Relaxed structures: P63/mmc Ti2AlN(10-10) on P21/c CaTiSiO5(100)

3 cells of Ti2AlN(10-10) on 2 of CaTiSiO5(100), with [1-210] along [010]; the film is strained by +3.1% and −2.5% in the plane and −0.3% along its normal. The learned potential PET-MAD placed the film on the substrate, for up to three pairs of terminations. DFT then relaxed up to 6 Å on each side of the interface, with the rest of the substrate held and the rest of the film rigid, and the same atoms of each slab alone.

The interface (30 Al, 32 Ca, 30 N, 160 O, 32 Si and 92 Ti atoms), relaxed in r2SCAN+rVV10:
376
Lattice="0 8.7017 0 -14.0239 0 0 0 0 50.4" pbc="T T F"
O -8.121 5.907 6.667
O -1.109 5.907 6.667
O -11.621 7.143 6.664
O -4.609 7.143 6.664
O -9.455 0.252 7.107
O -2.443 0.252 7.107
O -12.963 4.1 7.107
O -5.951 4.1 7.107
O -7.154 1.618 7.211
O -0.142 1.618 7.211
O -10.66 2.733 7.211
O -3.648 2.733 7.211
Ca -10.519 5.179 7.382
Ca -3.507 5.179 7.382
Ca -7.016 7.874 7.383
Ca -0.004 7.874 7.383
Si -7.292 4.934 7.617
Si -0.28 4.934 7.617
Si -10.796 8.118 7.616
Si -3.784 8.118 7.616
Ti -9.004 1.986 7.724
Ti -1.991 1.986 7.724
Ti -12.51 2.365 7.723
Ti -5.498 2.365 7.723
O -11.878 0.518 8.216
O -4.866 0.518 8.216
O -8.373 3.833 8.22
O -1.361 3.833 8.22
O -13.663 5.928 8.774
O -6.651 5.928 8.774
O -10.155 7.129 8.777
O -3.143 7.129 8.777
O -9.195 1.597 9.518
O -2.183 1.597 9.518
O -12.7 2.753 9.518
O -5.688 2.753 9.518
O -10.844 4.66 9.942
O -3.832 4.66 9.942
O -7.339 8.393 9.941
O -0.327 8.393 9.941
Si -8.533 0.556 10.631
Si -1.521 0.556 10.631
Ca -12.044 0.671 10.618
Ca -5.032 0.671 10.618
Ca -8.54 3.678 10.617
Ca -1.528 3.678 10.617
Si -12.038 3.796 10.631
Si -5.027 3.796 10.631
O -8.57 5.911 10.647
O -1.558 5.911 10.647
Ti -13.804 6.543 10.564
Ti -10.298 6.509 10.565
Ti -6.792 6.543 10.564
Ti -3.286 6.509 10.565
O -12.076 7.141 10.645
O -5.064 7.141 10.645
O -13.26 4.679 11.228
O -6.248 4.679 11.228
O -9.754 8.374 11.231
O -2.742 8.374 11.231
O -7.915 1.603 11.711
O -0.903 1.603 11.711
O -11.421 2.748 11.711
O -4.409 2.748 11.711
O -10.535 5.954 12.487
O -3.523 5.954 12.487
O -7.029 7.099 12.487
O -0.017 7.099 12.487
O -12.189 0.334 12.977
O -5.177 0.334 12.977
O -8.683 4.017 12.977
O -1.671 4.017 12.977
O -9.884 1.556 13.603
O -2.873 1.556 13.603
Ti -11.643 2.18 13.6
Ti -8.137 2.171 13.6
Ti -4.631 2.18 13.6
Ti -1.125 2.171 13.6
O -13.39 2.795 13.603
O -6.378 2.795 13.603
Si -9.881 4.946 13.595
Si -2.869 4.946 13.595
Ca -13.403 5.055 13.6
Ca -6.391 5.055 13.6
Ca -9.897 7.998 13.6
Ca -2.885 7.998 13.6
Si -13.387 8.107 13.595
Si -6.375 8.107 13.595
O -7.575 0.331 14.215
O -0.563 0.331 14.215
O -11.081 4.02 14.215
O -4.069 4.02 14.215
O -9.221 5.953 14.701
O -2.209 5.953 14.701
O -12.727 7.1 14.701
O -5.715 7.1 14.701
O -11.85 1.602 15.492
O -4.838 1.602 15.492
O -8.344 2.749 15.492
O -1.331 2.749 15.492
O -13.495 4.681 15.977
O -6.483 4.681 15.977
O -9.989 8.371 15.977
O -2.978 8.371 15.977
Si -11.189 0.595 16.598
Si -4.177 0.595 16.598
Ca -7.667 0.704 16.593
Ca -0.655 0.704 16.593
Ca -11.173 3.647 16.593
Ca -4.162 3.647 16.593
Si -7.683 3.756 16.598
Si -0.671 3.756 16.598
O -11.186 5.907 16.59
O -4.174 5.907 16.59
Ti -12.934 6.522 16.593
Ti -9.428 6.531 16.593
Ti -5.922 6.522 16.593
Ti -2.416 6.531 16.593
O -7.68 7.146 16.59
O -0.668 7.146 16.59
O -8.882 4.685 17.216
O -1.87 4.685 17.216
O -12.388 8.368 17.216
O -5.376 8.368 17.216
O -10.536 1.603 17.706
O -3.523 1.603 17.706
O -7.029 2.748 17.706
O -0.018 2.748 17.706
O -13.156 5.954 18.481
O -6.144 5.954 18.481
O -9.65 7.099 18.481
O -2.638 7.099 18.481
O -7.798 0.334 18.971
O -0.785 0.334 18.971
O -11.303 4.017 18.971
O -4.292 4.017 18.971
O -12.505 1.556 19.597
O -5.493 1.556 19.597
Ti -10.757 2.171 19.594
Ti -7.251 2.18 19.594
Ti -3.745 2.171 19.594
Ti -0.239 2.18 19.594
O -8.999 2.795 19.597
O -1.987 2.795 19.597
Si -12.502 4.946 19.589
Si -5.49 4.946 19.589
Ca -9.012 5.055 19.594
Ca -2 5.055 19.594
Ca -12.518 7.998 19.594
Ca -5.506 7.998 19.594
Si -8.996 8.107 19.589
Si -1.984 8.107 19.589
O -10.196 0.331 20.21
O -3.184 0.331 20.21
O -13.702 4.02 20.21
O -6.69 4.02 20.21
O -11.842 5.953 20.695
O -4.83 5.953 20.695
O -8.336 7.1 20.695
O -1.324 7.1 20.695
O -7.458 1.602 21.486
O -0.446 1.602 21.486
O -10.964 2.749 21.486
O -3.952 2.749 21.486
O -9.104 4.681 21.971
O -2.092 4.681 21.971
O -12.61 8.371 21.971
O -5.598 8.371 21.971
Si -13.81 0.595 22.592
Si -6.798 0.595 22.592
Ca -10.288 0.704 22.587
Ca -3.276 0.704 22.587
Ca -13.794 3.647 22.587
Ca -6.782 3.647 22.587
Si -10.304 3.756 22.592
Si -3.292 3.756 22.592
O -13.807 5.907 22.584
O -6.795 5.907 22.584
Ti -12.049 6.531 22.587
Ti -8.543 6.522 22.587
Ti -5.037 6.531 22.587
Ti -1.531 6.522 22.587
O -10.301 7.146 22.584
O -3.289 7.146 22.584
O -11.503 4.685 23.21
O -4.491 4.685 23.21
O -7.997 8.368 23.21
O -0.985 8.368 23.21
O -13.156 1.603 23.7
O -6.144 1.603 23.7
O -9.65 2.748 23.7
O -2.638 2.748 23.7
O -8.801 5.963 24.489
O -1.746 5.984 24.505
O -12.32 7.14 24.53
O -5.197 7.03 24.557
O -13.943 4.02 24.939
O -6.939 4.017 24.949
O -3.425 0.273 25.046
O -10.413 0.352 24.977
Ti -6.356 2.182 25.529
Ca -8.141 8.031 25.494
Ca -0.906 7.97 25.525
O -1.087 1.55 25.629
O -8.114 1.576 25.601
Ti -2.88 2.091 25.555
Ti -13.373 2.21 25.603
Ti -9.858 2.223 25.621
O -11.621 2.827 25.6
O -4.596 2.785 25.597
Si -8.146 4.924 25.55
Si -1.121 4.928 25.569
Ca -11.635 5.067 25.584
Si -11.63 8.171 25.588
Ca -4.546 5.051 25.666
Si -4.632 8.058 25.697
O -5.886 0.311 26.161
O -2.335 4.016 26.17
O -12.785 0.372 26.3
O -9.333 4.068 26.264
O -7.467 5.94 26.664
O -10.979 7.142 26.708
O -0.494 5.84 26.773
O -4.172 7.167 26.987
O -6.515 2.742 27.435
O -3.023 1.532 27.501
O -10.044 1.691 27.489
O -13.592 2.862 27.488
O -1.236 8.113 27.771
O -8.406 8.242 27.817
O -11.764 4.893 27.971
O -4.83 4.755 28.074
Ca -1.897 3.472 28.341
Si -2.204 0.501 28.448
Ca -6.365 0.639 28.379
Ti -7.878 6.408 28.418
Si -6.061 3.815 28.524
Ti -11.18 6.766 28.525
Si -9.384 0.647 28.558
Si -12.812 3.803 28.613
Ti -0.526 6.42 28.659
Ca -12.876 0.847 28.76
Ca -9.741 3.599 28.835
Ti -4.162 6.462 28.984
O -7.369 4.618 29.131
O -9.587 5.986 29.094
O -12.907 7.179 29.105
O -10.672 8.532 29.149
O -6.394 7.134 29.195
O -0.044 4.612 29.305
O -1.242 1.445 29.382
O -2.269 5.855 29.393
O -3.244 8.374 29.449
O -8.407 1.53 29.502
O -11.941 2.815 29.522
O -5.718 2.96 29.907
Al -4.353 0.213 30.938
Al -4.175 3.096 30.928
Ti -1.986 7.369 31.138
Ti -1.925 1.697 31.25
Ti -6.753 4.493 31.243
Ti -1.973 4.613 31.226
Ti -6.598 7.458 31.22
Ti -6.759 1.633 31.284
Al -4.414 5.901 31.486
N -7.896 5.997 31.932
N -7.881 0.159 32.009
N -0.778 0.185 31.968
N -7.981 3.099 31.984
N -0.787 3.119 32.011
N -0.73 6.017 31.972
Ti -13.712 1.643 32.894
Ti -9.016 1.626 32.871
Ti -13.717 4.553 32.878
Ti -8.987 4.559 32.894
Ti -8.947 7.422 32.859
Ti -13.74 7.457 32.866
Al -4.339 1.657 33.191
Al -4.346 4.375 33.407
Al -4.348 7.577 33.352
Al -11.355 0.192 33.747
Ti -2.035 0.201 33.737
Ti -6.677 3.064 33.749
Ti -6.594 5.977 33.716
Ti -2.08 5.993 33.713
Ti -6.66 0.211 33.773
Al -11.354 3.094 33.757
Ti -2.021 3.087 33.767
Al -11.351 5.994 33.762
N -7.898 1.635 34.608
N -0.814 1.636 34.604
N -7.865 4.542 34.595
N -0.818 4.553 34.589
N -7.859 7.432 34.587
N -0.831 7.441 34.583
Ti -13.661 0.188 35.461
Ti -9.057 0.18 35.459
Ti -13.658 3.094 35.464
Ti -9.059 3.088 35.463
Ti -13.669 5.994 35.459
Ti -9.039 5.989 35.456
Al -4.345 0.223 35.623
Al -4.348 3.037 35.637
Al -4.343 5.995 35.617
Al -11.359 1.638 36.319
Ti -6.669 1.641 36.308
Ti -2.023 1.631 36.302
Al -11.357 4.542 36.319
Ti -6.654 4.54 36.291
Ti -2.036 4.538 36.288
Al -11.359 7.436 36.323
Ti -6.652 7.442 36.291
Ti -2.034 7.437 36.291
N -7.852 0.191 37.168
N -0.84 0.184 37.17
N -7.852 3.092 37.168
N -0.84 3.084 37.17
N -7.852 5.992 37.168
N -0.84 5.985 37.17
Ti -13.668 1.65 38.029
Ti -9.047 1.619 38.029
Al -4.345 1.644 38.017
Ti -9.047 4.52 38.029
Al -4.345 4.544 38.017
Ti -13.668 4.55 38.029
Ti -9.047 7.42 38.029
Al -4.345 7.445 38.017
Ti -13.668 7.451 38.029
Al -11.357 0.185 38.854
Ti -6.654 0.187 38.863
Ti -2.037 0.184 38.864
Al -11.357 3.086 38.854
Ti -6.654 3.088 38.863
Ti -2.037 3.084 38.864
Al -11.357 5.987 38.854
Ti -6.654 5.989 38.863
Ti -2.037 5.985 38.864
N -7.847 1.636 39.724
N -0.848 1.637 39.726
N -7.847 4.536 39.724
N -0.848 4.538 39.726
N -7.847 7.437 39.724
N -0.848 7.439 39.726
Ti -13.652 0.188 40.549
Ti -9.063 0.182 40.548
Ti -13.652 3.088 40.549
Ti -9.063 3.082 40.548
Ti -13.652 5.989 40.549
Ti -9.063 5.983 40.548
Al -4.343 0.196 40.604
Al -4.343 3.096 40.604
Al -4.343 5.997 40.604
Al -11.356 1.636 41.336
Al -11.356 4.537 41.336
Al -11.356 7.437 41.336
Ti -6.74 1.635 41.452
Ti -1.952 1.638 41.451
Ti -6.74 4.535 41.452
Ti -1.952 4.539 41.451
Ti -6.74 7.436 41.452
Ti -1.952 7.439 41.451
N -7.853 0.185 42.354
N -0.839 0.188 42.36
N -7.853 3.086 42.354
N -0.839 3.089 42.36
N -7.853 5.987 42.354
N -0.839 5.989 42.36
Ti -13.637 1.635 42.982
Ti -9.081 1.635 42.978
Ti -13.637 4.536 42.982
Ti -9.081 4.536 42.978
Ti -13.637 7.436 42.982
Ti -9.081 7.437 42.978
Al -11.361 0.185 43.725
Al -11.361 3.086 43.725
Al -11.361 5.987 43.725

The strained slab of P63/mmc Ti2AlN(10-10) alone (30 Al, 30 N and 60 Ti atoms), relaxed in r2SCAN+rVV10:
120
Lattice="0 8.7017 0 -14.0239 0 0 0 0 26.88" pbc="T T F"
Al -4.362 0.168 6.8
Al -4.362 3.068 6.8
Al -4.362 5.969 6.8
Ti -6.633 1.618 7.598
Ti -2.091 1.618 7.598
Ti -6.633 4.519 7.598
Ti -2.091 4.518 7.598
Ti -6.633 7.419 7.598
Ti -2.091 7.419 7.598
N -7.889 0.168 8.228
N -0.835 0.167 8.229
N -7.889 3.068 8.228
N -0.834 3.068 8.229
N -7.889 5.969 8.228
N -0.834 5.968 8.229
Ti -8.977 1.618 9.15
Ti -8.977 4.519 9.15
Ti -8.977 7.419 9.15
Ti -13.771 1.618 9.151
Al -4.362 1.618 9.249
Ti -13.771 4.518 9.151
Al -4.362 4.519 9.249
Ti -13.771 7.419 9.151
Al -4.362 7.419 9.249
Al -11.374 0.168 10.016
Ti -6.648 0.168 10.037
Ti -2.076 0.167 10.038
Al -11.374 3.068 10.016
Ti -6.648 3.069 10.037
Ti -2.076 3.067 10.038
Al -11.374 5.969 10.016
Ti -6.648 5.97 10.037
Ti -2.076 5.968 10.038
N -7.875 1.618 10.878
N -0.849 1.617 10.878
N -7.875 4.519 10.878
N -0.849 4.518 10.878
N -7.875 7.419 10.878
N -0.849 7.419 10.878
Ti -13.683 0.168 11.731
Ti -9.065 0.166 11.73
Al -4.362 0.168 11.743
Ti -13.683 3.069 11.731
Ti -9.065 3.067 11.73
Al -4.362 3.069 11.743
Ti -13.683 5.969 11.731
Ti -9.065 5.968 11.73
Al -4.362 5.97 11.743
Al -11.374 1.618 12.578
Ti -6.678 1.622 12.575
Ti -2.046 1.614 12.575
Al -11.374 4.518 12.578
Ti -6.678 4.523 12.575
Ti -2.046 4.515 12.575
Al -11.374 7.419 12.578
Ti -6.678 7.423 12.575
Ti -2.046 7.415 12.575
N -7.869 0.172 13.44
N -0.856 0.164 13.441
N -7.869 3.072 13.44
N -0.856 3.065 13.441
N -7.869 5.973 13.44
N -0.856 5.965 13.441
Ti -13.684 1.63 14.301
Ti -9.064 1.6 14.301
Al -4.361 1.624 14.289
Ti -13.684 4.531 14.301
Ti -9.064 4.5 14.301
Al -4.361 4.525 14.289
Ti -13.684 7.431 14.301
Ti -9.064 7.401 14.301
Al -4.361 7.425 14.289
Al -11.373 0.166 15.126
Ti -6.671 0.168 15.134
Ti -2.054 0.164 15.135
Al -11.373 3.066 15.126
Ti -6.671 3.068 15.134
Ti -2.054 3.065 15.135
Al -11.373 5.967 15.126
Ti -6.671 5.969 15.134
Ti -2.054 5.965 15.135
N -7.863 1.616 15.996
N -0.864 1.618 15.998
N -7.863 4.517 15.996
N -0.864 4.519 15.998
N -7.863 7.417 15.996
N -0.864 7.419 15.998
Ti -13.668 0.168 16.82
Ti -9.079 0.162 16.82
Ti -13.668 3.068 16.82
Ti -9.079 3.063 16.82
Ti -13.668 5.969 16.82
Ti -9.079 5.963 16.82
Al -4.359 0.176 16.875
Al -4.359 3.077 16.875
Al -4.359 5.977 16.875
Al -11.372 1.616 17.607
Al -11.372 4.517 17.607
Al -11.372 7.418 17.607
Ti -6.756 1.615 17.723
Ti -1.969 1.618 17.723
Ti -6.756 4.516 17.723
Ti -1.969 4.519 17.723
Ti -6.756 7.417 17.723
Ti -1.969 7.42 17.723
N -7.869 0.166 18.626
N -0.855 0.169 18.631
N -7.869 3.067 18.626
N -0.855 3.069 18.631
N -7.869 5.967 18.626
N -0.855 5.97 18.631
Ti -9.097 1.616 19.249
Ti -9.097 4.516 19.249
Ti -9.097 7.417 19.249
Ti -13.653 1.616 19.254
Ti -13.653 4.516 19.254
Ti -13.653 7.417 19.254
Al -11.377 0.166 19.997
Al -11.377 3.067 19.997
Al -11.377 5.967 19.997

The interface (30 Al, 32 Ca, 30 N, 160 O, 32 Si and 92 Ti atoms), relaxed in r2SCAN+rVV10:
376
Lattice="0 8.7017 0 -14.0239 0 0 0 0 50.4" pbc="T T F"
O -13.825 1.559 6.647
O -6.814 1.559 6.647
O -10.316 2.79 6.646
O -3.304 2.79 6.646
O -8.151 4.604 7.083
O -1.139 4.604 7.083
O -11.658 8.45 7.085
O -4.646 8.45 7.085
O -12.858 5.968 7.186
O -5.847 5.968 7.186
O -9.352 7.085 7.187
O -2.34 7.085 7.187
Ca -9.203 0.829 7.361
Ca -2.191 0.829 7.361
Ca -12.71 3.523 7.361
Ca -5.699 3.523 7.361
Si -12.997 0.584 7.597
Si -5.985 0.584 7.597
Si -9.489 3.767 7.596
Si -2.477 3.767 7.596
Ti -7.694 6.336 7.698
Ti -0.682 6.336 7.698
Ti -11.2 6.716 7.698
Ti -4.189 6.716 7.698
O -10.574 4.867 8.194
O -3.562 4.867 8.194
O -7.069 8.186 8.198
O -0.057 8.186 8.198
O -12.356 1.575 8.754
O -5.344 1.575 8.754
O -8.848 2.78 8.757
O -1.837 2.78 8.757
O -7.887 5.946 9.492
O -0.875 5.946 9.492
O -11.392 7.106 9.492
O -4.38 7.106 9.492
O -9.537 0.313 9.917
O -2.525 0.313 9.917
O -13.043 4.038 9.916
O -6.031 4.038 9.916
Ti -12.503 2.189 10.544
Ti -8.997 2.162 10.545
Ti -5.491 2.189 10.544
Ti -1.985 2.162 10.545
O -7.263 1.561 10.63
O -0.251 1.561 10.63
O -10.769 2.789 10.628
O -3.757 2.789 10.628
Si -7.223 4.906 10.604
Si -0.211 4.906 10.604
Ca -10.742 5.022 10.596
Ca -3.73 5.022 10.596
Ca -7.238 8.029 10.596
Ca -0.226 8.029 10.596
Si -10.729 8.146 10.604
Si -3.717 8.146 10.604
O -11.95 0.327 11.204
O -4.938 0.327 11.204
O -8.444 4.024 11.206
O -1.432 4.024 11.206
O -13.612 5.953 11.681
O -6.6 5.953 11.681
O -10.106 7.1 11.681
O -3.094 7.1 11.681
O -9.229 1.602 12.472
O -2.217 1.602 12.472
O -12.735 2.749 12.472
O -5.723 2.749 12.472
O -10.875 4.681 12.957
O -3.863 4.681 12.957
O -7.369 8.371 12.957
O -0.357 8.371 12.957
Si -8.569 0.595 13.578
Si -1.557 0.595 13.578
Ca -12.059 0.704 13.573
Ca -5.047 0.704 13.573
Ca -8.553 3.647 13.573
Ca -1.541 3.647 13.573
Si -12.074 3.756 13.578
Si -5.063 3.756 13.578
O -8.565 5.907 13.57
O -1.553 5.907 13.57
Ti -13.819 6.531 13.573
Ti -10.313 6.522 13.573
Ti -6.807 6.531 13.573
Ti -3.301 6.522 13.573
O -12.071 7.146 13.57
O -5.059 7.146 13.57
O -13.273 4.685 14.196
O -6.261 4.685 14.196
O -9.767 8.368 14.196
O -2.755 8.368 14.196
O -7.915 1.603 14.686
O -0.903 1.603 14.686
O -11.421 2.748 14.686
O -4.409 2.748 14.686
O -10.535 5.954 15.461
O -3.523 5.954 15.461
O -7.029 7.099 15.461
O -0.017 7.099 15.461
O -12.189 0.334 15.951
O -5.177 0.334 15.951
O -8.683 4.017 15.951
O -1.671 4.017 15.951
O -9.884 1.556 16.577
O -2.873 1.556 16.577
Ti -11.643 2.18 16.574
Ti -8.137 2.171 16.574
Ti -4.631 2.18 16.574
Ti -1.125 2.171 16.574
O -13.39 2.795 16.577
O -6.378 2.795 16.577
Si -9.881 4.946 16.57
Si -2.869 4.946 16.57
Ca -13.403 5.055 16.574
Ca -6.391 5.055 16.574
Ca -9.897 7.998 16.574
Ca -2.885 7.998 16.574
Si -13.387 8.107 16.57
Si -6.375 8.107 16.57
O -7.575 0.331 17.19
O -0.563 0.331 17.19
O -11.081 4.02 17.19
O -4.069 4.02 17.19
O -9.221 5.953 17.675
O -2.209 5.953 17.675
O -12.727 7.1 17.675
O -5.715 7.1 17.675
O -11.85 1.602 18.466
O -4.838 1.602 18.466
O -8.344 2.749 18.466
O -1.331 2.749 18.466
O -13.495 4.681 18.952
O -6.483 4.681 18.952
O -9.989 8.371 18.952
O -2.978 8.371 18.952
Si -11.189 0.595 19.572
Si -4.177 0.595 19.572
Ca -7.667 0.704 19.567
Ca -0.655 0.704 19.567
Ca -11.173 3.647 19.567
Ca -4.162 3.647 19.567
Si -7.683 3.756 19.572
Si -0.671 3.756 19.572
O -11.186 5.907 19.564
O -4.174 5.907 19.564
Ti -12.934 6.522 19.567
Ti -9.428 6.531 19.567
Ti -5.922 6.522 19.567
Ti -2.416 6.531 19.567
O -7.68 7.146 19.564
O -0.668 7.146 19.564
O -8.882 4.685 20.19
O -1.87 4.685 20.19
O -12.388 8.368 20.19
O -5.376 8.368 20.19
O -10.536 1.603 20.68
O -3.523 1.603 20.68
O -7.029 2.748 20.68
O -0.018 2.748 20.68
O -13.156 5.954 21.456
O -6.144 5.954 21.456
O -9.65 7.099 21.456
O -2.638 7.099 21.456
O -7.798 0.334 21.945
O -0.785 0.334 21.945
O -11.303 4.017 21.945
O -4.292 4.017 21.945
O -12.505 1.556 22.571
O -5.493 1.556 22.571
Ti -10.757 2.171 22.568
Ti -7.251 2.18 22.568
Ti -3.745 2.171 22.568
Ti -0.239 2.18 22.568
O -8.999 2.795 22.571
O -1.987 2.795 22.571
Si -12.502 4.946 22.564
Si -5.49 4.946 22.564
Ca -9.012 5.055 22.568
Ca -2 5.055 22.568
Ca -12.518 7.998 22.568
Ca -5.506 7.998 22.568
Si -8.996 8.107 22.564
Si -1.984 8.107 22.564
O -10.196 0.331 23.184
O -3.184 0.331 23.184
O -13.702 4.02 23.184
O -6.69 4.02 23.184
O -11.842 5.953 23.669
O -4.83 5.953 23.669
O -8.336 7.1 23.669
O -1.324 7.1 23.669
O -7.448 1.636 24.486
O -0.478 1.612 24.471
O -10.902 2.679 24.54
O -4.004 2.788 24.511
O -12.639 8.369 24.93
O -5.615 8.376 24.922
O -9.127 4.623 25.024
O -2.086 4.698 24.956
Si -13.846 0.573 25.532
Si -6.823 0.576 25.546
Ca -6.592 3.618 25.498
Ca -13.834 3.681 25.472
Ti -8.574 6.441 25.526
Ti -12.05 6.534 25.503
Ca -10.243 0.698 25.64
Ca -3.308 0.711 25.562
Si -3.304 3.817 25.566
O -13.811 5.928 25.579
O -6.783 5.899 25.594
Ti -5.045 6.561 25.579
Ti -1.531 6.572 25.596
O -10.293 7.133 25.566
O -3.294 7.175 25.567
Si -10.334 3.709 25.676
O -11.587 4.663 26.143
O -8.038 8.364 26.14
O -1.01 8.416 26.24
O -4.458 4.723 26.276
O -13.165 1.587 26.647
O -2.657 2.786 26.686
O -6.201 1.48 26.754
O -9.864 2.819 26.963
O -12.204 7.097 27.412
O -8.706 5.887 27.474
O -1.728 6.037 27.46
O -5.264 7.215 27.461
O -6.908 3.773 27.745
O -0.084 3.888 27.795
O -10.51 0.404 28.045
O -3.441 0.536 27.953
Ca -7.603 7.831 28.312
Ti -13.57 2.055 28.402
Si -7.884 4.859 28.419
Ca -12.078 4.999 28.363
Ti -2.848 2.407 28.504
Si -1.064 4.997 28.531
Si -11.741 8.168 28.499
Ti -6.215 2.071 28.64
Si -4.491 8.148 28.595
Ca -4.553 5.189 28.737
Ca -1.412 7.939 28.828
Ti -9.844 2.123 28.948
O -13.045 0.27 29.115
O -1.254 1.625 29.074
O -4.571 2.819 29.089
O -2.347 4.175 29.123
O -12.085 2.79 29.172
O -5.749 0.253 29.29
O -7.963 1.509 29.366
O -8.919 4.025 29.418
O -6.924 5.801 29.353
O -0.092 5.888 29.472
O -3.622 7.157 29.504
O -11.384 7.315 29.881
Al -10.013 4.568 30.904
Al -9.835 7.455 30.903
Ti -7.643 3.026 31.11
Ti -12.408 0.15 31.216
Ti -7.62 0.266 31.193
Ti -12.254 3.114 31.19
Ti -7.579 6.056 31.226
Ti -12.398 5.991 31.274
Al -10.074 1.555 31.46
N -13.549 1.653 31.907
N -6.382 1.674 31.941
N -6.43 4.544 31.937
N -13.529 4.518 31.986
N -13.628 7.456 31.963
N -6.438 7.475 31.985
Ti -5.342 0.209 32.848
Ti -5.367 3.113 32.835
Ti -0.571 3.078 32.837
Ti -0.641 5.984 32.846
Ti -0.612 0.214 32.872
Ti -5.335 6.002 32.864
Al -9.984 6.013 33.161
Al -9.992 3.233 33.322
Al -9.991 0.032 33.383
Ti -12.242 1.634 33.691
Ti -7.727 1.649 33.684
Al -2.975 1.65 33.735
Al -2.978 4.55 33.721
Ti -12.305 4.57 33.749
Ti -7.68 4.559 33.712
Ti -12.323 7.421 33.724
Ti -7.668 7.445 33.742
Al -2.977 7.452 33.729
N -13.511 0.198 34.57
N -6.464 0.209 34.561
N -13.505 3.088 34.563
N -6.477 3.097 34.556
N -13.543 5.993 34.583
N -6.459 5.995 34.577
Ti -0.66 1.646 35.432
Ti -5.291 1.651 35.431
Ti -5.282 4.546 35.434
Ti -0.678 4.538 35.434
Ti -0.681 7.447 35.438
Ti -5.28 7.452 35.437
Al -9.988 1.653 35.591
Al -9.989 4.581 35.596
Al -9.992 7.394 35.611
Ti -12.298 0.196 36.265
Ti -7.68 0.195 36.263
Al -2.978 0.198 36.293
Ti -12.296 3.098 36.265
Ti -7.678 3.094 36.265
Al -2.98 3.092 36.297
Ti -12.313 5.999 36.282
Ti -7.666 5.989 36.276
Al -2.98 5.997 36.293
N -13.496 1.649 37.142
N -6.484 1.641 37.144
N -13.496 4.55 37.142
N -6.484 4.542 37.144
N -6.484 7.443 37.144
N -13.496 7.45 37.142
Al -9.989 0.201 37.991
Ti -5.288 0.207 38.003
Ti -0.667 0.176 38.003
Al -9.989 3.101 37.991
Ti -5.288 3.108 38.003
Ti -0.667 3.077 38.003
Al -9.989 6.002 37.991
Ti -5.288 6.008 38.003
Ti -0.667 5.978 38.003
Ti -12.298 1.645 38.837
Ti -7.681 1.641 38.837
Al -2.977 1.643 38.828
Ti -12.298 4.546 38.837
Ti -7.681 4.542 38.837
Al -2.977 4.544 38.828
Ti -12.298 7.446 38.837
Ti -7.681 7.442 38.837
Al -2.977 7.444 38.828
N -13.491 0.193 39.698
N -6.492 0.195 39.7
N -13.491 3.094 39.698
N -6.492 3.095 39.7
N -13.491 5.994 39.698
N -6.492 5.996 39.7
Ti -5.272 1.645 40.523
Ti -0.683 1.639 40.522
Ti -5.272 4.546 40.523
Ti -0.683 4.54 40.522
Ti -5.272 7.446 40.523
Ti -0.683 7.441 40.522
Al -9.987 1.653 40.578
Al -9.987 4.554 40.578
Al -9.987 7.455 40.578
Al -2.976 0.193 41.31
Al -2.976 3.094 41.31
Al -2.976 5.994 41.31
Ti -12.384 0.192 41.426
Ti -7.596 0.195 41.425
Ti -12.384 3.093 41.426
Ti -7.596 3.096 41.425
Ti -12.384 5.993 41.426
Ti -7.596 5.996 41.425
N -13.497 1.643 42.328
N -6.483 1.646 42.334
N -13.497 4.544 42.328
N -6.483 4.547 42.334
N -13.497 7.444 42.328
N -6.483 7.447 42.334
Ti -5.257 0.192 42.956
Ti -0.701 0.193 42.952
Ti -5.257 3.093 42.956
Ti -0.701 3.093 42.952
Ti -5.257 5.994 42.956
Ti -0.701 5.994 42.952
Al -2.981 1.643 43.699
Al -2.981 4.544 43.699
Al -2.981 7.444 43.699
